Relaxed crystal structures

K2ZrAs2Se6 (P-3), relaxed in r2SCAN+rVV10:
{"group": "P-3", "cell": {"a": 7.05, "c": 7.318}, "sites": [["K", "2d", "1/3", "2/3", 0.4136], ["Zr", "1a", 0, 0, 0], ["As", "2d", "1/3", "2/3", 0.9369], ["Se", "6g", 0.0877, 0.3351, 0.7739]]}

Rb2Bi2ZrSe6 (P-31m), relaxed in r2SCAN+rVV10:
{"group": "P-31m", "cell": {"a": 7.116, "c": 8.054}, "sites": [["Rb", "2c", "1/3", "2/3", 0], ["Bi", "2d", "1/3", "2/3", 0.5], ["Zr", "1b", 0, 0, 0.5], ["Se", "6k", 0.3088, 0, 0.3022]]}

Cs2Bi2ZrSe6 (P-31m), relaxed in r2SCAN+rVV10:
{"group": "P-31m", "cell": {"a": 7.14, "c": 8.451}, "sites": [["Cs", "2c", "1/3", "2/3", 0], ["Bi", "2d", "1/3", "2/3", 0.5], ["Zr", "1b", 0, 0, 0.5], ["Se", "6k", 0.3088, 0, 0.3125]]}

Rb2Bi2TiS6 (P-31m), relaxed in r2SCAN+rVV10:
{"group": "P-31m", "cell": {"a": 6.738, "c": 7.701}, "sites": [["Rb", "2c", "1/3", "2/3", 0], ["Bi", "2d", "1/3", "2/3", 0.5], ["Ti", "1b", 0, 0, 0.5], ["S", "6k", 0.2957, 0, 0.3096]]}

Rb2TiSb2S6 (P-3), relaxed in r2SCAN+rVV10:
{"group": "P-3", "cell": {"a": 6.766, "c": 7.495}, "sites": [["Rb", "2d", "1/3", "2/3", 0.4493], ["Ti", "1a", 0, 0, 0], ["Sb", "2d", "1/3", "2/3", 0.975], ["S", "6g", 0.0721, 0.3198, 0.803]]}

Rb2La2TiS6 (P-31m), relaxed in r2SCAN+rVV10:
{"group": "P-31m", "cell": {"a": 6.907, "c": 7.793}, "sites": [["Rb", "2c", "1/3", "2/3", 0], ["La", "2d", "1/3", "2/3", 0.5], ["Ti", "1b", 0, 0, 0.5], ["S", "6k", 0.2918, 0, 0.3112]]}

Cs2Bi2ThSe6 (P-31m), relaxed in r2SCAN+rVV10:
{"group": "P-31m", "cell": {"a": 7.363, "c": 8.546}, "sites": [["Cs", "2c", "1/3", "2/3", 0], ["Bi", "2d", "1/3", "2/3", 0.5], ["Th", "1b", 0, 0, 0.5], ["Se", "6k", 0.3296, 0, 0.3101]]}

Cs2TiSb2S6 (P-3), relaxed in r2SCAN+rVV10:
{"group": "P-3", "cell": {"a": 6.812, "c": 7.861}, "sites": [["Cs", "2d", "1/3", "2/3", 0.4434], ["Ti", "1a", 0, 0, 0], ["Sb", "2d", "1/3", "2/3", 0.9732], ["S", "6g", 0.082, 0.3195, 0.8112]]}

Rb2TiSb2S6 (P-1), relaxed in r2SCAN+rVV10:
{"group": "P-1", "cell": {"a": 6.759, "b": 6.695, "c": 7.987, "alpha": 79.37, "beta": 108.02, "gamma": 119.86}, "sites": [["Rb", "2i", 0.1969, 0.3523, 0.5004], ["Ti", "1a", 0, 0, 0], ["Sb", "2i", 0.331, 0.6659, 0.9893], ["S", "2i", -0.0238, 0.3293, 0.8148], ["S", "2i", 0.6165, 0.7339, 0.8113], ["S", "2i", 0.2146, 0.9687, 0.8158]]}

Rb2TiSb2S6 (R-3), relaxed in r2SCAN+rVV10:
{"group": "R-3", "cell": {"a": 6.79, "c": 22.645}, "sites": [["Rb", "6c", 0, 0, 0.1855], ["Ti", "3a", 0, 0, 0], ["Sb", "6c", 0, 0, 0.3446], ["S", "18f", 0.0655, 0.3171, 0.0652]]}
